Relaxed surfaces of NiW3B3 (Cmcm)

Miller indices refer to the conventional cell with roughly a = 3.2 Å, b = 8.4 Å, c = 10.8 Å. A slab's termination, or an adsorbate's site, needn't be the most stable one. Unless it was free, the lattice is the bulk crystal's, which may come from another functional.

A (130) slab (30 B, 10 Ni and 30 W atoms), relaxed in r2SCAN:
70
Lattice="6.3666 0 0 0 10.7304 0 0 0 24.1532" pbc="T T F"
B 3.808 2.683 7.328
B 3.259 1.055 7.391
B 3.259 4.31 7.391
W 5.472 1.222 7.737
W 5.472 4.143 7.737
B 5.518 8.048 7.68
Ni 1.503 0.016 7.823
Ni 1.503 5.349 7.823
B 6.139 6.442 7.842
B 6.139 9.654 7.842
W 1.596 2.683 7.979
W 1.441 8.048 8.054
W 3.875 6.49 8.18
W 3.875 9.605 8.18
B 0.848 1.101 9.461
B 0.848 4.264 9.461
W 3.168 1.158 9.7
W 3.168 4.207 9.7
B 3.184 8.048 9.706
W 5.53 2.683 9.99
Ni 5.54 5.373 9.971
W 5.54 8.048 9.983
Ni 5.54 10.723 9.971
B 1.523 2.683 10.247
W 1.525 6.518 10.238
W 1.525 9.578 10.238
B 3.86 6.489 10.449
B 3.86 9.606 10.449
B 4.828 1.101 11.584
B 4.828 4.265 11.584
W 0.774 1.162 11.814
W 0.774 4.203 11.814
B 0.789 8.048 11.796
Ni 3.142 0 12.077
W 3.158 2.683 12.086
Ni 3.142 5.365 12.077
W 3.126 8.048 12.068
W 5.51 6.528 12.339
W 5.51 9.568 12.339
B 5.495 2.683 12.357
B 1.456 6.466 12.569
B 1.456 9.63 12.569
B 2.423 1.124 13.704
B 2.423 4.241 13.704
W 4.759 1.153 13.915
W 4.759 4.213 13.915
B 4.761 8.048 13.906
Ni 0.743 0.008 14.182
W 0.744 2.683 14.17
Ni 0.743 5.358 14.182
W 0.754 8.048 14.163
B 3.099 2.683 14.447
W 3.115 6.523 14.454
W 3.115 9.572 14.454
B 5.436 6.466 14.693
B 5.436 9.629 14.693
W 2.409 1.125 15.973
W 2.409 4.24 15.973
W 4.842 2.683 16.099
W 4.688 8.048 16.174
B 0.144 1.077 16.311
B 0.144 4.289 16.311
Ni 4.78 5.381 16.33
Ni 4.78 10.714 16.33
W 0.811 6.587 16.416
W 0.811 9.508 16.416
B 0.766 2.683 16.473
B 3.024 6.42 16.763
B 2.476 8.048 16.826
B 3.024 9.675 16.763

A (113) slab (30 B, 10 Ni and 30 W atoms), relaxed in r2SCAN with the first 24 atoms held:
70
Lattice="4.4921 0 0 -1.0937 13.9709 0 0 0 25.9614" pbc="T T F"
W 2.23 5.563 10.889
B 3.421 7.534 10.901
W 0.036 12.403 11.064
W 3.374 0.147 11.383
B 0.123 2.143 11.439
B 2.388 11.794 11.72
Ni 1.133 10.151 11.951
B -0.123 8.509 12.182
B 3.237 4.188 12.463
W -0.015 6.185 12.519
W 2.23 7.9 12.838
W 1.129 0.769 13.013
B 3.337 12.768 13.001
Ni 3.359 2.211 13.096
W 1.097 3.653 13.18
B 2.288 5.625 13.191
W 3.395 10.493 13.355
B 3.482 0.233 13.73
W 1.147 12.208 13.673
B 1.255 9.884 14.01
Ni 0 8.241 14.242
B 3.237 6.599 14.473
B 2.104 2.279 14.754
W 3.345 4.275 14.81
Ni 3.351 13.812 7.496
B 2.105 12.226 7.674
B 1.082 8.005 7.97
B -0.01 9.372 8.071
W 2.204 9.968 8.112
W -0.027 11.662 8.333
B 2.266 2.58 8.439
Ni 1.092 6.013 8.496
B 1.17 3.962 8.642
W 3.349 4.578 8.641
W 3.323 7.458 8.637
W 2.305 0.312 8.815
W -0.008 2.063 9.127
B -0.949 13.713 9.426
Ni 2.275 12.075 9.74
B 0.986 10.427 9.919
B -0.091 6.095 10.168
W 1.123 8.097 10.254
W 3.356 9.816 10.524
B 1.097 0.715 10.705
W 2.26 2.712 10.764
Ni 0.022 4.131 10.826
W 1.079 5.98 15.14
B 2.204 10.862 15.312
Ni 2.197 0.318 15.387
W -0.027 1.742 15.434
W 3.378 12.886 15.351
B 1.144 3.719 15.456
W 2.251 8.57 15.68
W 0 10.304 15.941
B 1.216 12.313 16.037
B 0.117 7.971 16.273
Ni 3.333 6.31 16.419
W 2.255 2.461 17.074
W 0.064 4.18 17.375
B 1.076 0.509 17.482
W 2.292 10.943 17.568
W 2.29 13.863 17.558
B 0.001 1.897 17.737
Ni 0.045 12.4 17.71
B 2.355 4.735 17.816
W 1.145 6.7 17.847
W 3.397 8.402 18.082
B 1.116 9.025 18.114
B 0.026 10.392 18.227
B 3.398 6.059 18.4

A (010) slab (18 B, 6 Ni and 18 W atoms), relaxed in r2SCAN with the first 14 atoms held:
42
Lattice="3.1902 0 0 0 10.7304 0 0 0 26.3232" pbc="T T F"
B 1.595 1.113 11.569
B 1.595 4.252 11.569
Ni 0 0 12.306
W 0 2.683 12.291
Ni 0 5.365 12.306
W 0 8.048 12.322
B 1.595 6.479 13.043
B 1.595 9.617 13.043
W 1.595 1.161 14.086
W 1.595 4.204 14.086
B 1.595 8.048 14.058
W 0 6.526 14.726
W 0 9.569 14.726
B 0 2.683 14.754
B 0 1.164 7.593
B 0 4.202 7.593
Ni 1.595 0.032 8.023
Ni 1.595 5.333 8.023
W 1.595 2.683 8.087
W 1.595 8.048 8.312
B 0 6.459 8.77
B 0 9.637 8.77
W 0 1.152 9.898
W 0 4.213 9.898
B 0 8.048 9.89
B 1.595 2.683 10.521
W 1.595 6.497 10.501
W 1.595 9.599 10.501
B 0 1.114 15.798
B 0 4.251 15.798
W 1.595 2.683 16.436
Ni 1.595 0.01 16.503
Ni 1.595 5.355 16.503
W 1.595 8.048 16.525
B 0 6.513 17.277
B 0 9.583 17.277
W 0 1.156 18.299
W 0 4.209 18.299
B 0 8.048 18.469
B 1.595 2.683 18.729
W 1.595 6.474 18.843
W 1.595 9.622 18.843

A (131) slab (30 B, 10 Ni and 30 W atoms), relaxed in r2SCAN with the first 27 atoms held:
70
Lattice="6.3666 0 0 2.3978 10.9348 0 0 0 24.8078" pbc="T T F"
W 6.341 8.931 10.524
Ni 3.969 10.125 10.467
B 2.284 8.937 10.742
B 3.256 3.458 10.797
W 1.581 1.82 10.995
W 5.565 3.371 10.996
B 3.925 1.772 11.243
Ni 1.571 4.455 11.5
B 5.583 7.138 11.756
W 3.944 5.539 12.003
W 1.561 7.09 12.004
B 6.252 5.452 12.203
B 3.256 10.908 12.258
Ni 7.937 9.72 12.532
W 5.565 10.914 12.476
W 3.944 8.526 12.589
B 6.252 8.532 12.807
B 0.858 3.054 12.862
W 5.55 1.415 13.06
W 3.167 2.966 13.061
B 1.527 1.367 13.308
Ni 5.54 4.05 13.565
B 3.185 6.734 13.821
W 1.546 5.134 14.068
W 5.529 6.685 14.069
B 3.855 5.047 14.268
B 7.225 10.503 14.322
Ni 6.25 5.355 7.535
B 3.938 7.981 7.729
W 2.234 6.401 7.987
B 4.603 6.453 7.99
B 5.693 0.687 8.144
W 6.265 7.951 8.1
B 4.577 9.538 8.06
Ni 6.329 10.569 8.351
W 1.549 0.785 8.504
W 2.326 9.383 8.512
B 6.27 2.239 8.574
B 5.712 3.824 8.717
W 3.984 2.203 9.024
W 1.569 3.745 9.003
Ni 4.029 4.852 9.174
B 7.979 7.548 9.733
W 6.314 5.912 9.933
W 3.951 7.476 10.016
B 2.319 5.819 10.139
B 3.257 0.361 10.167
W 5.577 0.398 10.43
W 3.185 10.511 14.546
W 7.899 8.117 14.641
Ni 5.53 9.32 14.581
B 4.805 2.686 14.923
B 3.853 8.136 14.896
W 3.167 1.022 15.015
W 0.799 2.612 15.241
B 5.491 0.955 15.32
Ni 3.096 3.666 15.825
W 5.562 4.771 16.045
W 3.113 6.304 16.044
B 1.4 4.66 16.305
B 7.216 6.214 16.631
W 5.565 7.7 16.562
W 7.174 10.06 16.553
Ni 3.179 8.876 16.703
B 2.466 2.069 16.909
B 7.785 7.804 16.926
W 0.818 0.564 16.954
W 4.826 2.053 17.05
B 4.931 9.911 16.966
B 3.125 0.555 17.315

A (113) slab (60 B, 20 Ni and 60 W atoms), relaxed in r2SCAN:
140
Lattice="8.9841 0 0 -1.0937 13.9709 0 0 0 26.1927" pbc="T T F"
Ni 7.774 13.801 7.551
B 6.605 12.188 7.689
B 2.226 12.355 7.798
B 1.099 8.006 7.959
B 5.58 7.981 7.966
B -0.002 9.365 8.013
W 6.72 9.946 8.111
W 2.202 9.989 8.124
B 4.504 9.359 8.156
W -0.002 11.662 8.344
W 4.461 11.678 8.35
B 3.319 13.653 8.307
B 6.742 2.524 8.447
B 2.232 2.55 8.434
Ni 1.082 5.998 8.473
Ni 5.582 5.986 8.483
B 1.155 3.939 8.616
W 3.339 4.54 8.626
W 7.828 4.544 8.629
W 3.321 7.433 8.631
W 7.822 7.452 8.617
B 5.64 3.905 8.695
W 6.632 0.234 8.827
W 2.283 0.28 8.801
W 4.484 1.932 9.103
W -0.029 2.057 9.11
B -0.996 13.705 9.449
Ni 6.765 12.051 9.749
Ni 2.282 12.07 9.79
B 0.996 10.427 9.935
B 5.488 10.391 9.913
B -0.084 6.081 10.154
B 4.41 6.069 10.156
W 5.617 8.079 10.248
W 1.125 8.085 10.251
W 3.363 9.81 10.523
W 7.857 9.807 10.526
B 1.06 0.703 10.693
B 5.576 0.693 10.747
W 2.248 2.688 10.749
W 6.744 2.68 10.763
Ni 0.024 4.122 10.817
Ni 4.521 4.086 10.809
W 2.247 5.501 10.833
W 6.737 5.501 10.846
B 3.418 7.522 10.88
B 7.911 7.521 10.874
W 0.039 12.389 11.063
W 4.534 12.398 11.069
W 3.347 0.148 11.378
W 7.84 0.136 11.374
B 0.097 2.136 11.401
B 4.586 2.108 11.391
B 6.886 11.782 11.746
B 2.406 11.797 11.756
Ni 1.132 10.15 11.965
Ni 5.62 10.148 11.957
B -0.124 8.499 12.182
B 4.367 8.496 12.18
B 3.255 4.18 12.467
B 7.748 4.183 12.472
W -0.017 6.181 12.524
W 4.475 6.18 12.515
W 2.225 7.907 12.82
W 6.719 7.909 12.818
W 1.129 0.773 12.996
W 5.611 0.784 13.029
B 3.336 12.774 13.028
B 7.829 12.767 13.016
Ni 3.359 2.211 13.096
Ni 7.851 2.211 13.096
W 1.107 3.638 13.164
W 5.589 3.649 13.197
B 2.289 5.619 13.164
B 6.78 5.625 13.176
W 3.4 10.486 13.372
W 7.89 10.483 13.374
B 3.463 0.242 13.726
B 7.954 0.238 13.72
W 1.15 12.213 13.678
W 5.642 12.212 13.668
B 1.258 9.897 14.013
B 5.749 9.894 14.011
Ni 0.004 8.245 14.236
Ni 4.493 8.243 14.228
B 3.218 6.596 14.437
B 7.723 6.611 14.446
B 2.132 2.314 14.801
B 6.621 2.286 14.792
W 3.372 4.274 14.814
W 7.863 4.286 14.819
W 1.091 5.994 15.124
W 5.585 6.004 15.13
B 2.207 10.871 15.313
B 6.698 10.872 15.319
W 7.872 12.892 15.347
Ni 2.198 0.336 15.384
Ni 6.695 0.3 15.375
W -0.025 1.742 15.43
W 4.47 1.733 15.444
B 1.143 3.729 15.446
W 3.378 12.891 15.36
B 5.659 3.718 15.5
W 2.262 8.583 15.669
W 6.752 8.585 15.667
W 0.008 10.314 15.944
W 4.5 10.308 15.942
B 1.215 12.324 16.037
B 5.709 12.312 16.039
B 0.136 8.001 16.28
B 4.629 7.966 16.257
Ni 3.343 6.322 16.403
Ni 7.844 6.342 16.444
B 6.621 4.688 16.744
W 6.748 2.365 17.083
W 2.234 2.49 17.089
W 4.435 4.142 17.392
W 0.087 4.187 17.365
B 1.079 0.517 17.498
B 5.564 0.483 17.577
W 6.787 10.94 17.576
W 2.304 10.96 17.561
W 6.781 13.849 17.564
W 2.286 13.853 17.567
B -0.024 1.898 17.746
Ni 0.043 12.407 17.709
Ni 4.542 12.395 17.719
B 4.486 1.872 17.759
W 1.164 6.714 17.843
W 5.627 6.73 17.849
B 2.306 4.74 17.885
B 1.121 9.033 18.036
W 3.423 8.403 18.068
W 7.889 8.447 18.082
B 5.627 9.028 18.179
B 0.045 10.411 18.227
B 4.526 10.387 18.233
B 3.399 6.038 18.394
B 8.004 6.205 18.504
Ni 6.835 4.592 18.642

A (131) slab (60 B, 20 Ni and 60 W atoms), relaxed in r2SCAN:
140
Lattice="11.1946 0 0 -2.7274 12.4376 0 0 0 25.0644" pbc="T T F"
Ni 5.204 1.264 7.536
B 7.299 4.07 7.724
B 5.875 10.263 7.744
B 5.942 3.094 7.978
W 5.46 5.382 7.987
B 7.554 10.012 8.023
W 3.987 11.622 8.003
W 7.748 1.783 8.108
B 8.938 3.79 8.148
B -0.824 7.033 8.133
W 6.38 8.011 8.104
B 4.551 9.285 8.147
B 0.517 0.803 8.155
Ni 8.945 8.522 8.343
Ni 10.317 2.3 8.378
B 0.853 6.829 8.415
W -0.232 4.892 8.504
W 8.299 5.957 8.513
W -1.648 11.085 8.512
W 6.935 12.168 8.511
B 2.153 0.561 8.606
B 3.586 1.451 8.706
B 2.252 7.695 8.752
W 1.635 2.788 9.025
W 2.61 5.517 9.006
W 0.277 9.015 9.022
W 1.266 11.706 9.001
Ni 4.232 3.319 9.161
Ni 2.867 9.552 9.229
B 7.723 0.048 9.742
B 6.357 6.252 9.743
W 4.377 7.531 9.808
W 5.764 1.318 9.933
W 6.782 3.946 10.017
W 5.422 10.202 10.04
B 4.821 5.199 10.114
B -0.298 3.12 10.184
B -1.678 9.339 10.169
B 3.453 11.434 10.15
W 0.218 0.86 10.442
W -1.15 7.076 10.418
W 8.715 1.957 10.533
Ni 9.374 4.495 10.472
W 7.341 8.174 10.512
Ni 8.007 10.725 10.491
B 2.736 3.785 10.748
B 7.86 5.888 10.734
B 6.503 12.124 10.742
B 1.361 10.007 10.765
W 3.123 1.497 10.992
W 0.751 5.083 10.985
W 1.754 7.724 11.003
W -0.624 11.308 11.001
B 1.217 2.77 11.269
B -0.161 8.985 11.257
Ni 3.338 5.632 11.48
Ni 1.961 11.854 11.488
B 5.415 8.51 11.733
B 6.8 2.292 11.767
W 4.873 3.551 11.961
W 5.877 6.225 12.004
W 3.509 9.775 11.978
W 4.521 12.435 12.022
B 5.277 1.272 12.213
B 9.987 5.377 12.243
B 3.915 7.499 12.165
B 8.628 11.591 12.262
Ni 9.835 0.547 12.543
W 10.487 3.124 12.486
Ni 8.463 6.767 12.521
W 9.116 9.344 12.481
W 7.811 4.19 12.578
W 6.454 10.407 12.583
B 8.311 1.937 12.821
B 6.943 8.16 12.803
B 1.826 6.042 12.851
B 0.461 12.252 12.9
W -0.145 7.317 13.042
W 1.226 1.088 13.061
W 2.231 3.763 13.103
W 0.867 9.976 13.086
B 0.304 5.022 13.298
B -1.038 11.242 13.332
Ni 3.765 1.681 13.584
Ni 2.415 7.897 13.576
B 5.887 4.544 13.796
B 4.537 10.767 13.808
W 6.353 2.231 14.08
W 3.981 5.817 14.072
W 5 8.443 14.064
W 2.622 12.028 14.062
B 10.438 1.426 14.331
B 4.367 3.529 14.316
B 9.068 7.628 14.323
B 3.015 9.745 14.3
W 9.583 5.357 14.532
W 8.254 0.238 14.646
Ni 8.924 2.819 14.592
W 6.885 6.454 14.623
Ni 7.563 9.026 14.573
W 8.23 11.578 14.552
B 7.402 4.194 14.881
B 0.923 8.318 14.914
B 6.054 10.412 14.896
B 2.282 2.115 14.95
W 0.321 3.368 15.048
W -1.046 9.55 15.024
W 1.339 5.996 15.132
B 0.747 1.062 15.321
B -0.619 7.265 15.323
W -0.001 12.22 15.256
Ni 1.509 10.199 15.836
Ni 2.871 3.994 15.904
W 5.468 4.526 16.039
W 4.099 10.737 16.042
W 4.494 1.797 16.059
W 3.11 8.046 16.063
B 2.124 12.056 16.313
B 3.518 5.863 16.358
B 4.951 6.753 16.459
B 6.251 0.485 16.649
W 9.999 1.357 16.552
W 7.335 2.422 16.561
W 8.636 7.583 16.554
W 6.024 8.667 16.553
Ni 7.981 5.014 16.686
Ni 6.625 11.23 16.722
B 7.928 0.28 16.931
B 9.36 3.524 16.916
B 6.586 6.511 16.91
B -0.175 10.467 16.917
W -0.644 5.531 16.957
B 8.017 9.74 17.041
W -2.004 11.74 16.961
W 1.644 1.932 17.078
B 1.161 4.22 17.087
W 0.389 8.129 17.061
B -0.196 3.244 17.34
B -1.499 9.489 17.321
Ni 1.899 6.05 17.528
